Relaxed surfaces of ZrNCl (P-3m1)

Miller indices refer to the conventional cell with roughly a = 3.5 Å, c = 10.5 Å. A slab's termination, or an adsorbate's site, needn't be the most stable one. Unless it was free, the lattice is the bulk crystal's, which may come from another functional.

A (0001) slab (2 Cl, 2 N and 2 Zr atoms), relaxed in r2SCAN+rVV10:
6
Lattice="3.6284 0 0 -1.8142 3.1423 0 0 0 22.3913" pbc="T T F"
Cl 1.814 1.047 7.5
Zr 1.814 1.047 9.839
N 0 2.095 10.194
N 1.814 1.047 12.197
Zr 0 2.095 12.553
Cl 0 2.095 14.891

A (0001) slab (4 Cl, 4 N and 4 Zr atoms), relaxed in r2SCAN+rVV10 with the first 6 atoms held:
12
Lattice="3.6284 0 0 -1.8142 3.1423 0 0 0 32.8796" pbc="T T F"
N 1.814 1.047 12.197
Zr 0 2.095 12.553
Cl 0 2.095 14.891
Cl 1.814 1.047 17.988
Zr 1.814 1.047 20.327
N 0 2.095 20.682
Cl 1.814 1.047 7.5
Zr 1.814 1.047 9.839
N 0 2.095 10.194
N 1.814 1.047 22.686
Zr 0 2.095 23.041
Cl 0 2.095 25.38
